Relaxed point defects in V4C3 (Cmmm)

Each is one defect in a periodic cell, named by the atoms that it adds and removes. Nearby atoms may have rearranged, and its site needn't be the most stable one. Unless it was free, the lattice is the bulk crystal's, which may come from another functional.

One interstitial S atom (C36SV48), relaxed in r2SCAN with the lattice free:
85
Lattice="-5.808 -8.2763 0 -5.808 8.2763 0 5.808 0 -8.7709" pbc="T T T"
V -4.296 -0.012 -8.761
V -1.513 -0.012 -8.761
V 1.512 0.03 -8.761
V 4.295 0.03 -8.761
C -1.463 -6.193 -8.75
C 1.428 -6.221 -8.749
V -1.428 -4.129 -8.749
V 1.27 -4.129 -8.716
C -4.345 -2.065 -8.75
C -1.463 -2.065 -8.75
C 1.428 -2.037 -8.749
C -1.429 2.056 -8.749
C 1.463 2.083 -8.75
V -1.27 4.147 -8.716
V 1.427 4.147 -8.749
C -1.429 6.239 -8.749
V -0.008 -6.133 -7.291
V -0.008 -2.125 -7.291
V -2.904 -1.998 -7.285
V 2.904 -1.965 -7.294
C -2.904 -0.001 -7.294
C 2.904 0.019 -7.294
V -2.904 1.984 -7.294
V 2.904 2.017 -7.285
V 0.007 2.143 -7.291
V 0.007 6.152 -7.291
C -0.065 -4.129 -7.247
C 0.064 4.147 -7.247
C -1.454 -6.202 -5.825
V -4.408 -4.129 -5.824
V -1.4 -4.129 -5.824
C -4.355 -2.056 -5.825
C -1.454 -2.056 -5.825
C 1.453 -2.056 -5.847
V -7.322 0.009 -5.836
V -4.295 0.009 -5.836
V -1.514 0.009 -5.836
V 1.513 0.009 -5.836
C -4.355 2.075 -5.847
C -1.454 2.075 -5.847
C 1.453 2.075 -5.825
V -4.408 4.147 -5.849
V -1.4 4.147 -5.849
C -1.454 6.22 -5.847
V -2.904 -6.293 -4.379
V -5.816 -2.125 -4.381
V 0.007 -2.125 -4.381
V -2.904 -1.965 -4.379
C -8.712 -0.001 -4.378
C -2.904 0.019 -4.378
V -2.904 2.017 -4.388
V -5.801 2.143 -4.381
V -0.008 2.143 -4.381
C -5.744 4.147 -4.425
C -0.065 4.147 -4.425
V -2.904 6.278 -4.388
V -4.538 -4.129 -2.956
V -1.27 -4.129 -2.956
C -4.38 -6.221 -2.923
C -7.271 -2.065 -2.923
C -4.38 -2.037 -2.923
C -1.429 -2.037 -2.923
V -7.321 -0.012 -2.911
V -4.296 0.03 -2.911
V -1.513 0.03 -2.911
V 1.512 -0.012 -2.911
C -7.237 2.056 -2.923
C -4.345 2.083 -2.923
C -1.463 2.083 -2.923
V -4.381 4.147 -2.923
V -1.428 4.147 -2.923
C -4.345 6.211 -2.923
V -5.834 -6.154 -1.451
C -5.874 -4.129 -1.451
S -2.904 -4.129 -1.451
V -5.834 -2.104 -1.451
V -8.712 -2.01 -1.451
V -2.904 -1.872 -1.451
C -8.712 -0.068 -1.451
C -2.904 0.086 -1.451
V -8.712 1.89 -1.451
V -2.904 2.028 -1.451
V -5.782 2.122 -1.451
C -5.743 4.147 -1.451
V -5.782 6.172 -1.451
